Relaxed point defects in PbCrO4 (I41/amd)

Each is one defect in a periodic cell, named by the atoms that it adds and removes. Nearby atoms may have rearranged, and its site needn't be the most stable one. Unless it was free, the lattice is the bulk crystal's, which may come from another functional.

K in place of one Pb atom (Cr8KO32Pb7, charge -1), relaxed in r2SCAN:
48
Lattice="0 7.5614 -6.5584 7.5614 0 -6.5584 -7.5614 0 -6.5584" pbc="T T T"
O -1.318 5.66 -16.633
O 1.315 5.669 -16.645
Cr 0.002 5.665 -15.628
O -3.816 6.983 -14.979
O 3.806 6.985 -14.98
O 0.01 4.335 -14.678
O 0.004 6.997 -14.681
Cr -3.832 5.669 -13.97
Cr 3.821 5.67 -13.971
Pb 0 1.908 -13.928
O -5.128 5.675 -12.953
O -2.542 5.662 -12.983
O 2.542 5.676 -12.966
O 5.128 5.667 -12.972
K -0.004 5.671 -12.3
O 0.002 0.535 -11.632
O 0.003 3.121 -11.637
O -3.785 3.194 -11.298
O 3.778 3.194 -11.302
Pb -3.77 5.667 -10.67
Pb 3.757 5.671 -10.67
Cr 0.001 1.842 -10.631
O -1.331 5.661 -9.919
O 1.333 5.673 -9.927
O -1.316 1.859 -9.63
O 1.317 1.86 -9.623
Pb -3.785 1.891 -9.019
Pb 3.778 1.888 -9.021
Cr 0.003 5.668 -8.976
O -3.764 4.353 -8.417
O 3.731 4.351 -8.416
O 0.01 4.352 -7.965
O 0.003 6.984 -7.965
Pb 0.002 1.869 -7.372
O -5.09 1.883 -6.744
O -2.475 1.889 -6.744
O 2.471 1.884 -6.743
O 5.085 1.888 -6.741
Cr -3.782 1.886 -5.743
Cr 3.778 1.886 -5.741
Pb 0.001 5.667 -5.747
O -0.004 0.655 -5.071
O 0.004 3.242 -5.082
O -3.78 0.581 -4.738
O 3.78 0.581 -4.737
Cr 0 1.94 -4.074
O -1.316 1.929 -3.07
O 1.316 1.922 -3.066

K in place of one Pb atom (Cr8KO32Pb7, charge +1), loosely relaxed in r2SCAN:
48
Lattice="0 7.5614 -6.5584 7.5614 0 -6.5584 -7.5614 0 -6.5584" pbc="T T T"
O -1.37 5.918 -16.862
O 1.233 5.808 -16.772
Cr -0.108 5.61 -15.88
O -0.213 3.887 -15.52
O -3.801 6.948 -15.006
O 3.723 6.942 -15.015
O -0.105 6.641 -14.657
Cr -3.854 5.635 -14.002
Cr 3.756 5.625 -14.014
Pb 0.061 1.782 -13.677
O -2.568 5.592 -12.998
O 2.479 5.613 -12.995
O 5.083 5.63 -13.037
O -5.168 5.676 -13
K -0.056 5.75 -12.271
O 0.088 0.588 -11.606
O 0.08 3.174 -11.547
O -3.636 3.158 -11.293
O 3.836 3.157 -11.268
Pb -3.763 5.647 -10.738
Pb 3.677 5.649 -10.745
Cr 0.085 1.882 -10.568
O 1.273 5.741 -9.977
O -1.367 5.685 -9.947
O -5.979 2.105 -9.718
O -1.21 1.867 -9.546
O 1.376 1.878 -9.534
Cr -0.036 5.696 -9.023
Pb -3.59 1.839 -8.933
Pb 3.728 1.838 -8.942
O -3.827 4.314 -8.465
O 3.693 4.325 -8.451
O -0.004 4.359 -8.007
O -0.034 7.022 -8
Pb 0.064 2.042 -7.392
O -4.996 1.824 -6.716
O 5.172 1.791 -6.725
O -2.361 1.889 -6.699
O 2.531 1.882 -6.701
Pb -0.032 5.79 -5.929
Cr 3.862 1.847 -5.71
Cr -3.691 1.855 -5.705
O 0.244 3.359 -5.111
O -3.684 0.554 -4.703
O 3.824 0.553 -4.698
O -0.65 1.064 -4.103
Cr 0.171 2.611 -3.686
O -1.299 1.732 -3.036

K in place of one Pb atom (Cr8KO32Pb7, atomic moments summing to 0.9 μB), loosely relaxed in r2SCAN:
48
Lattice="0 7.5614 -6.5584 7.5614 0 -6.5584 -7.5614 0 -6.5584" pbc="T T T"
O -1.368 5.901 -16.863
O 1.253 5.789 -16.785
Cr -0.095 5.586 -15.871
O -0.204 3.915 -15.485
O -3.786 6.947 -15
O 3.726 6.943 -15.009
O -0.085 6.618 -14.648
Cr -3.823 5.63 -14.001
Cr 3.753 5.622 -14.01
Pb 0.056 1.78 -13.698
O -5.135 5.646 -13.003
O -2.545 5.601 -12.99
O 2.478 5.616 -12.989
O 5.076 5.615 -13.034
K -0.049 5.81 -12.243
O 0.086 0.63 -11.58
O 0.075 3.212 -11.56
O -3.615 3.162 -11.299
O 3.822 3.157 -11.274
Pb -3.778 5.648 -10.72
Pb 3.716 5.651 -10.731
Cr 0.084 1.932 -10.553
O 1.292 5.741 -9.96
O -1.362 5.678 -9.923
O -1.215 1.927 -9.538
O 1.38 1.938 -9.53
Pb -3.609 1.847 -8.967
Pb 3.743 1.837 -8.972
Cr -0.022 5.702 -9.007
O -3.835 4.313 -8.464
O 3.742 4.323 -8.456
O 0.013 4.372 -7.982
O -0.016 7.018 -7.991
Pb 0.051 2.113 -7.243
O -5.022 1.846 -6.731
O 5.172 1.801 -6.746
O -2.403 1.873 -6.71
O 2.545 1.884 -6.699
Pb -0.007 5.723 -5.863
Cr -3.724 1.856 -5.714
Cr 3.876 1.851 -5.718
O 0.109 3.386 -5.181
O -3.747 0.548 -4.718
O 3.855 0.552 -4.71
O -0.709 1.021 -4.251
Cr 0.147 2.54 -3.694
O 1.586 2.073 -3.184
O -1.288 1.602 -3.073
